Relaxed structures from a DFT study of Mg in place of Al at the 180° domain wall on (10-10) in wurtzite AlN

They can include metastable forms and reference structures, such as a clean host or a free molecule. Learned potentials proposed many of the starting structures, and made any amorphous part.

The defect with the wall at one place (Al107MgN108, charge -1), relaxed in r2SCAN+rVV10:
216
Lattice="9.9454 0 0 0 9.3111 0 -0.0006 1.5534 24.2525" pbc="T T T"
N 2.722 2.242 0.939
Al 4.642 2.242 0.948
N 7.694 2.242 0.938
Al 9.614 2.241 0.946
N 2.722 5.346 0.939
Al 4.642 5.346 0.948
N 7.694 5.346 0.938
Al 9.614 5.346 0.946
N 2.722 8.449 0.94
Al 4.642 8.449 0.949
N 7.694 8.449 0.939
Al 9.614 8.449 0.948
N 0.252 0.69 1.811
Al 2.14 0.69 1.806
N 5.224 0.69 1.813
Al 7.112 0.69 1.805
N 0.252 3.794 1.807
Al 2.14 3.794 1.803
N 5.224 3.794 1.812
Al 7.112 3.794 1.803
N 0.252 6.897 1.811
Al 2.14 6.898 1.806
N 5.224 6.898 1.813
Al 7.112 6.898 1.805
N 2.729 0.69 3.599
Al 4.624 0.69 3.611
N 7.702 0.691 3.598
Al 9.597 0.691 3.609
N 2.73 3.794 3.596
Al 4.624 3.794 3.61
N 7.701 3.794 3.595
Al 9.596 3.794 3.603
N 2.729 6.898 3.599
Al 4.624 6.898 3.612
N 7.702 6.898 3.598
Al 9.598 6.898 3.609
N 0.243 2.246 4.485
Al 2.142 2.243 4.498
N 5.215 2.243 4.493
Al 7.114 2.243 4.497
N 0.243 5.342 4.485
Al 2.141 5.345 4.498
N 5.215 5.345 4.493
Al 7.114 5.345 4.497
N 0.243 8.45 4.489
Al 2.141 8.45 4.5
N 5.216 8.45 4.495
Al 7.115 8.45 4.499
N 2.731 2.244 6.282
Al 4.627 2.243 6.294
N 7.699 2.245 6.281
Al 9.598 2.248 6.284
N 2.731 5.344 6.282
Al 4.627 5.346 6.294
N 7.699 5.343 6.281
Al 9.598 5.341 6.284
N 2.728 8.45 6.286
Al 4.626 8.45 6.297
N 7.703 8.45 6.283
Al 9.603 8.45 6.292
N 0.242 0.704 7.154
Al 2.136 0.693 7.188
N 5.218 0.692 7.177
Al 7.116 0.691 7.187
N 0.242 3.794 7.176
Al 2.14 3.794 7.188
N 5.215 3.794 7.183
Al 7.113 3.794 7.188
N 0.241 6.884 7.154
Al 2.136 6.895 7.188
N 5.218 6.896 7.177
Al 7.116 6.897 7.187
N 2.739 0.702 8.966
Al 4.628 0.693 8.98
N 7.699 0.692 8.967
Al 9.607 0.682 8.966
N 2.729 3.794 8.972
Al 4.628 3.794 8.986
N 7.702 3.794 8.971
Al 9.602 3.794 8.982
N 2.739 6.886 8.966
Al 4.628 6.895 8.98
N 7.699 6.896 8.967
Al 9.607 6.906 8.966
N 0.284 8.45 9.739
N 0.239 2.243 9.866
Al 2.134 2.241 9.871
N 5.22 2.244 9.873
Al 7.116 2.239 9.87
N 0.239 5.346 9.866
Al 2.134 5.348 9.871
N 5.22 5.345 9.873
Al 7.116 5.35 9.87
Al 2.133 8.45 9.855
N 5.198 8.45 9.858
Al 7.103 8.45 9.877
Al 4.623 2.246 11.677
N 7.702 2.243 11.661
Al 9.598 2.241 11.684
N 2.744 2.252 11.656
N 2.744 5.337 11.656
Al 4.623 5.343 11.677
N 7.702 5.346 11.661
Al 9.598 5.348 11.684
Al 4.629 8.45 11.676
N 7.584 8.45 11.659
Mg 9.611 8.45 11.674
N 2.728 8.45 11.661
N 0.224 3.794 12.537
Al 2.139 3.795 12.524
N 5.212 3.795 12.544
Al 7.132 3.795 12.529
Al 2.143 6.888 12.539
Al 7.114 6.905 12.526
Al 2.142 10.013 12.539
Al 7.114 9.995 12.526
N 0.271 6.793 12.601
N 5.182 6.887 12.553
N 5.182 10.013 12.553
N 0.271 10.107 12.601
Al 0.328 3.795 14.41
N 2.251 3.795 14.413
Al 5.314 3.795 14.416
N 7.233 3.795 14.415
Al 0.35 6.884 14.424
N 2.281 6.901 14.436
Al 5.299 6.895 14.419
N 7.219 6.895 14.418
Al 0.35 10.017 14.424
N 2.281 9.999 14.436
Al 5.299 10.005 14.419
N 7.219 10.005 14.418
Al 2.84 2.246 15.276
Al 7.815 2.241 15.273
N 4.729 2.25 15.299
N 9.699 2.251 15.313
Al 2.84 5.344 15.276
N 4.729 5.34 15.299
Al 7.815 5.349 15.273
N 9.699 5.339 15.313
Al 2.849 8.45 15.283
N 4.735 8.45 15.301
Al 7.816 8.45 15.262
N 9.704 8.45 15.295
Al 0.355 2.247 17.087
N 2.251 2.246 17.087
Al 5.328 2.244 17.081
N 7.222 2.244 17.083
Al 0.355 5.343 17.087
N 2.251 5.344 17.087
Al 5.328 5.345 17.081
N 7.222 5.346 17.083
Al 0.354 8.451 17.077
N 2.251 8.45 17.09
Al 5.333 8.45 17.08
N 7.227 8.45 17.079
Al 2.839 3.795 17.971
N 4.737 3.795 17.982
Al 7.811 3.795 17.968
N 9.709 3.795 17.989
Al 2.838 6.898 17.968
N 4.738 6.899 17.978
Al 7.813 6.899 17.965
N 9.71 6.898 17.981
Al 2.838 10.003 17.968
N 4.738 10.002 17.978
Al 7.813 10.002 17.965
N 9.71 10.002 17.981
Al 0.352 3.795 19.771
N 2.251 3.795 19.772
Al 5.325 3.795 19.767
N 7.223 3.795 19.769
Al 0.352 6.899 19.766
N 2.251 6.898 19.77
Al 5.325 6.899 19.764
N 7.223 6.899 19.767
Al 0.352 10.002 19.765
N 2.251 10.003 19.77
Al 5.325 10.003 19.764
N 7.223 10.002 19.767
Al 2.842 2.243 20.654
N 4.737 2.243 20.664
Al 7.814 2.243 20.652
N 9.709 2.242 20.665
Al 2.842 5.347 20.654
N 4.737 5.347 20.664
Al 7.814 5.347 20.652
N 9.709 5.348 20.665
Al 2.841 8.451 20.652
N 4.737 8.451 20.663
Al 7.814 8.451 20.651
N 9.709 8.451 20.664
N 7.213 2.243 22.448
N 7.213 5.347 22.448
N 2.241 8.451 22.449
N 7.214 8.451 22.448
Al 0.353 2.243 22.459
N 2.241 2.243 22.45
Al 5.326 2.243 22.459
Al 0.353 5.348 22.459
N 2.241 5.347 22.45
Al 5.326 5.347 22.459
Al 0.353 8.451 22.458
Al 5.326 8.451 22.458
Al 2.824 3.795 23.316
N 4.744 3.795 23.322
Al 7.796 3.795 23.314
N 9.716 3.795 23.321
Al 2.824 6.899 23.315
N 4.744 6.899 23.322
Al 7.796 6.899 23.314
N 9.716 6.9 23.322
Al 2.824 10.002 23.316
N 4.744 10.002 23.323
Al 7.796 10.002 23.314
N 9.716 10.002 23.323

The defect with the wall at one place (Al107MgN108, charge -1), relaxed in r2SCAN+rVV10:
216
Lattice="9.9454 0 0 0 9.3111 0 -0.0006 1.5534 24.2525" pbc="T T T"
N 2.722 2.241 0.939
Al 4.641 2.242 0.947
N 7.694 2.242 0.938
Al 9.614 2.241 0.946
N 2.722 5.346 0.939
Al 4.641 5.346 0.947
N 7.694 5.346 0.938
Al 9.614 5.347 0.946
N 2.722 8.449 0.94
Al 4.641 8.449 0.948
N 7.694 8.449 0.939
Al 9.614 8.449 0.948
N 0.252 0.69 1.811
Al 2.14 0.69 1.806
N 5.224 0.69 1.813
Al 7.112 0.69 1.805
N 0.252 3.794 1.807
Al 2.14 3.794 1.803
N 5.224 3.794 1.811
Al 7.112 3.794 1.803
N 0.252 6.897 1.811
Al 2.14 6.898 1.806
N 5.224 6.898 1.813
Al 7.112 6.898 1.805
N 2.731 0.69 3.599
Al 4.626 0.69 3.611
N 7.703 0.691 3.598
Al 9.599 0.691 3.609
N 2.731 3.794 3.596
Al 4.625 3.794 3.609
N 7.702 3.794 3.595
Al 9.598 3.794 3.603
N 2.731 6.898 3.599
Al 4.626 6.898 3.611
N 7.703 6.898 3.598
Al 9.599 6.897 3.61
N 0.245 2.246 4.485
Al 2.144 2.243 4.498
N 5.218 2.243 4.493
Al 7.116 2.243 4.498
N 0.245 5.342 4.485
Al 2.144 5.345 4.498
N 5.218 5.345 4.493
Al 7.116 5.345 4.498
N 0.245 8.45 4.489
Al 2.143 8.45 4.501
N 5.218 8.45 4.494
Al 7.117 8.45 4.5
N 2.734 2.244 6.282
Al 4.63 2.243 6.294
N 7.703 2.245 6.281
Al 9.601 2.248 6.285
N 2.734 5.344 6.282
Al 4.63 5.346 6.294
N 7.703 5.343 6.281
Al 9.601 5.34 6.285
N 2.732 8.45 6.286
Al 4.63 8.45 6.296
N 7.707 8.45 6.283
Al 9.606 8.45 6.293
N 0.246 0.704 7.154
Al 2.14 0.693 7.189
N 5.222 0.692 7.176
Al 7.12 0.691 7.189
N 0.246 3.794 7.178
Al 2.145 3.794 7.189
N 5.219 3.794 7.182
Al 7.118 3.794 7.19
N 0.246 6.884 7.154
Al 2.14 6.895 7.189
N 5.222 6.896 7.176
Al 7.12 6.897 7.189
N 2.744 0.702 8.967
Al 4.632 0.694 8.978
N 7.705 0.692 8.969
Al 9.612 0.683 8.966
N 2.735 3.794 8.972
Al 4.633 3.794 8.984
N 7.708 3.794 8.973
Al 9.606 3.794 8.984
N 2.744 6.886 8.966
Al 4.632 6.895 8.978
N 7.705 6.897 8.969
Al 9.612 6.906 8.966
N 0.291 8.45 9.737
N 0.246 2.242 9.869
Al 2.143 2.241 9.876
N 5.226 2.244 9.872
Al 7.126 2.239 9.877
N 0.246 5.346 9.869
Al 2.143 5.348 9.876
N 5.226 5.345 9.872
Al 7.126 5.35 9.877
Al 2.141 8.45 9.861
N 5.203 8.45 9.856
Al 7.109 8.45 9.882
Al 4.633 2.246 11.67
N 7.703 2.243 11.667
Al 9.612 2.239 11.683
N 2.744 2.251 11.66
N 2.744 5.337 11.66
Al 4.633 5.343 11.67
N 7.703 5.345 11.667
Al 9.612 5.349 11.683
N 2.73 8.45 11.666
Al 4.644 8.45 11.669
N 7.577 8.45 11.665
Mg 9.623 8.45 11.665
N 0.242 3.794 12.565
Al 2.132 3.794 12.552
N 5.223 3.794 12.569
Al 7.119 3.795 12.555
N 0.289 6.793 12.632
Al 2.136 6.888 12.564
N 5.2 6.885 12.575
Al 7.104 6.906 12.553
Al 2.136 10.012 12.564
N 5.2 10.015 12.575
Al 7.104 9.994 12.553
N 0.289 10.106 12.632
N 2.734 3.795 14.357
Al 4.624 3.795 14.36
N 7.712 3.795 14.356
Al 9.604 3.795 14.361
N 2.746 6.897 14.373
Al 4.626 6.896 14.366
N 7.709 6.895 14.359
Al 9.606 6.885 14.36
N 2.746 10.003 14.373
Al 4.626 10.004 14.366
N 7.709 10.005 14.359
Al 9.606 10.016 14.36
Al 2.143 2.242 15.221
N 5.21 2.247 15.235
Al 7.131 2.243 15.218
Al 2.143 5.347 15.221
N 5.21 5.342 15.235
Al 7.131 5.346 15.218
N 0.228 8.45 15.239
Al 2.147 8.45 15.218
N 5.215 8.45 15.232
Al 7.136 8.45 15.214
N 0.226 2.254 15.261
N 0.226 5.335 15.261
Al 0.334 2.247 17.117
N 2.255 2.244 17.111
Al 5.307 2.244 17.103
N 7.226 2.244 17.108
Al 0.334 5.343 17.117
N 2.256 5.346 17.111
Al 5.307 5.346 17.103
N 7.226 5.346 17.108
Al 0.331 8.45 17.104
N 2.252 8.45 17.109
Al 5.31 8.45 17.1
N 7.229 8.45 17.106
Al 2.838 3.795 17.963
N 4.725 3.795 17.982
Al 7.809 3.795 17.963
N 9.695 3.795 17.996
Al 2.837 6.899 17.96
N 4.725 6.899 17.978
Al 7.811 6.898 17.96
N 9.697 6.899 17.986
Al 2.837 10.002 17.959
N 4.725 10.002 17.978
Al 7.811 10.003 17.96
N 9.697 10.002 17.986
Al 0.35 3.795 19.777
N 2.247 3.795 19.771
Al 5.322 3.795 19.77
N 7.218 3.795 19.77
Al 0.35 6.899 19.771
N 2.247 6.899 19.768
Al 5.322 6.899 19.767
N 7.218 6.899 19.767
Al 0.35 10.002 19.771
N 2.247 10.002 19.768
Al 5.322 10.002 19.767
N 7.218 10.003 19.767
Al 2.837 8.451 20.65
Al 7.809 8.451 20.649
Al 2.837 2.243 20.651
N 4.733 2.243 20.662
Al 7.809 2.243 20.651
N 9.705 2.242 20.666
Al 2.837 5.348 20.651
N 4.733 5.348 20.662
Al 7.809 5.347 20.651
N 9.705 5.348 20.666
N 4.733 8.451 20.662
N 9.705 8.451 20.665
N 2.239 2.243 22.45
N 7.211 2.243 22.449
N 2.239 5.347 22.45
N 7.211 5.347 22.449
N 2.239 8.451 22.449
N 7.211 8.451 22.448
Al 0.351 2.243 22.46
Al 5.324 2.243 22.458
Al 0.351 5.348 22.46
Al 5.324 5.347 22.458
Al 0.351 8.451 22.459
Al 5.324 8.451 22.457
Al 2.822 3.795 23.314
N 4.742 3.795 23.321
Al 7.794 3.795 23.314
N 9.714 3.795 23.321
Al 2.822 6.899 23.315
N 4.742 6.899 23.322
Al 7.794 6.899 23.314
N 9.714 6.9 23.322
Al 2.822 10.002 23.315
N 4.742 10.002 23.322
Al 7.794 10.003 23.315
N 9.714 10.002 23.323
